Relaxed crystal structures

AgZrNS (Pmmn), relaxed in r2SCAN:
{"group": "Pmmn", "origin": 1, "cell": {"a": 4.214, "b": 3.604, "c": 9.309}, "sites": [["Zr", "2b", 0, 0.5, 0.092], ["N", "2a", 0, 0, 0.9657], ["S", "2a", 0, 0, 0.3061], ["Ag", "2b", 0, 0.5, 0.5518]]}

AgZrNS (Pmn21), relaxed in r2SCAN:
{"group": "Pmn2_1", "cell": {"a": 4.176, "b": 9.3, "c": 3.613}, "sites": [["Ag", "2a", 0, 0.0635, 0], ["Zr", "2a", 0, 0.5932, 0.212], ["N", "2a", 0, 0.4668, 0.7122], ["S", "2a", 0, 0.8073, 0.7125]]}

AgCuZr2N2S2 (Pm), relaxed in r2SCAN:
{"group": "Pm", "cell": {"a": 3.631, "b": 4.085, "c": 9.017, "beta": 94.68}, "sites": [["Zr", "1a", 0.518, 0, 0.098], ["Zr", "1b", 0.9752, 0.5, 0.8997], ["N", "1a", 0.9893, 0, 0.9681], ["N", "1b", 0.5019, 0.5, 0.0302], ["S", "1a", 0.0596, 0, 0.3219], ["S", "1b", 0.4304, 0.5, 0.6773], ["Ag", "1a", 0.7412, 0, 0.5692], ["Cu", "1b", 0.1718, 0.5, 0.4334]]}

CuZrNS (Pmn21), relaxed in r2SCAN:
{"group": "Pmn2_1", "cell": {"a": 4.042, "b": 8.676, "c": 3.635}, "sites": [["Cu", "2a", 0, 0.0522, 0], ["Zr", "2a", 0, 0.6041, 0.1202], ["N", "2a", 0, 0.4694, 0.6225], ["S", "2a", 0, 0.836, 0.6228]]}

LiAgZr2N2S2 (Pm), relaxed in r2SCAN:
{"group": "Pm", "cell": {"a": 3.561, "b": 4.145, "c": 8.957, "beta": 91.09}, "sites": [["Zr", "1a", 0.518, 0, 0.098], ["Zr", "1b", 1.007, 0.5, 0.9007], ["N", "1a", 1.0105, 0, 0.9628], ["N", "1b", 0.5136, 0.5, 0.0367], ["S", "1a", 0.0269, 0, 0.322], ["S", "1b", 0.496, 0.5, 0.6737], ["Ag", "1a", 0.9387, 0, 0.6066], ["Li", "1b", 0.3878, 0.5, 0.4014]]}

AgZrNSe (Pmn21), relaxed in r2SCAN:
{"group": "Pmn2_1", "cell": {"a": 4.172, "b": 9.774, "c": 3.694}, "sites": [["Ag", "2a", 0, 0.0571, 0], ["Zr", "2a", 0, 0.5869, 0.2352], ["N", "2a", 0, 0.4721, 0.7355], ["Se", "2a", 0, 0.8025, 0.7356]]}

AgZrNSe (Pmmn), relaxed in r2SCAN:
{"group": "Pmmn", "origin": 2, "cell": {"a": 3.664, "b": 4.133, "c": 9.518}, "sites": [["Ag", "2a", 0.25, 0.25, 0.1083], ["Zr", "2b", 0.25, 0.75, 0.4084], ["N", "2a", 0.25, 0.25, 0.4713], ["Se", "2a", 0.25, 0.25, 0.8174]]}

AgZrNS (Pmmn), relaxed in r2SCAN:
{"group": "Pmmn", "origin": 2, "cell": {"a": 3.564, "b": 4.125, "c": 9.166}, "sites": [["Ag", "2a", 0.25, 0.25, 0.1064], ["Zr", "2b", 0.25, 0.75, 0.4025], ["N", "2a", 0.25, 0.25, 0.4658], ["S", "2a", 0.25, 0.25, 0.8184]]}

AgZrNS (Pmn21), relaxed in r2SCANh:
{"group": "Pmn2_1", "cell": {"a": 4.173, "b": 9.283, "c": 3.608}, "sites": [["Ag", "2a", 0, 0.0657, 0], ["Zr", "2a", 0, 0.5931, 0.2205], ["N", "2a", 0, 0.4671, 0.7205], ["S", "2a", 0, 0.8074, 0.7207]]}

AgTiNS (Pmmn), relaxed in r2SCANh:
{"group": "Pmmn", "origin": 2, "cell": {"a": 3.331, "b": 3.969, "c": 8.899}, "sites": [["Ag", "2a", 0.25, 0.25, 0.0966], ["Ti", "2b", 0.25, 0.75, 0.4167], ["N", "2a", 0.25, 0.25, 0.4585], ["S", "2a", 0.25, 0.25, 0.7968]]}

Ag2ZrTiN2S2 (Pm), relaxed in r2SCANh:
{"group": "Pm", "cell": {"a": 3.475, "b": 4.089, "c": 9.136, "beta": 89.86}, "sites": [["Zr", "1a", 0.5, 0, 0.106], ["Ti", "1b", 0.0011, 0.5, 0.9303], ["N", "1a", 0.002, 0, 0.971], ["N", "1b", 0.5018, 0.5, 0.0437], ["S", "1a", -0.0001, 0, 0.326], ["S", "1b", 0.4999, 0.5, 0.7257], ["Ag", "1a", 0.773, 0, 0.6013], ["Ag", "1b", 0.2757, 0.5, 0.4549]]}

AgTiNS (Pmn21), relaxed in r2SCAN:
{"group": "Pmn2_1", "cell": {"a": 4.011, "b": 8.966, "c": 3.349}, "sites": [["Ag", "2a", 0, 0.0781, 0], ["Ti", "2a", 0, 0.5807, 0.3139], ["N", "2a", 0, 0.4575, 0.8112], ["S", "2a", 0, 0.7916, 0.8131]]}

NaAgZr2N2S2 (Pm), relaxed in r2SCANh:
{"group": "Pm", "cell": {"a": 3.559, "b": 4.178, "c": 9.144, "beta": 89.52}, "sites": [["Zr", "1a", 0.5, 0, 0.094], ["Zr", "1b", 0.0035, 0.5, 0.9043], ["N", "1a", 0.0029, 0, 0.9631], ["N", "1b", 0.5013, 0.5, 0.0379], ["S", "1a", -0.0049, 0, 0.315], ["S", "1b", 0.5088, 0.5, 0.6841], ["Ag", "1a", 0.969, 0, 0.6057], ["Na", "1b", 0.4902, 0.5, 0.3869]]}

LiAgTi2N2S2 (Pmm2), relaxed in r2SCANh:
{"group": "Pmm2", "cell": {"a": 3.312, "b": 3.983, "c": 8.519}, "sites": [["Li", "1a", 0, 0, 0], ["Ag", "1d", 0.5, 0.5, 0.2433], ["Ti", "1b", 0, 0.5, 0.722], ["Ti", "1c", 0.5, 0, 0.5499], ["N", "1a", 0, 0, 0.6866], ["N", "1d", 0.5, 0.5, 0.5909], ["S", "1a", 0, 0, 0.3271], ["S", "1d", 0.5, 0.5, 0.9443]]}

AgScS2 (I41md), relaxed in r2SCAN:
{"group": "I4_1md", "cell": {"a": 5.206, "c": 11.605}, "sites": [["Sc", "4a", 0, 0, 0], ["Ag", "4a", 0, 0, 0.5378], ["S", "4a", 0, 0, 0.2198], ["S", "4a", 0, 0, 0.7763]]}
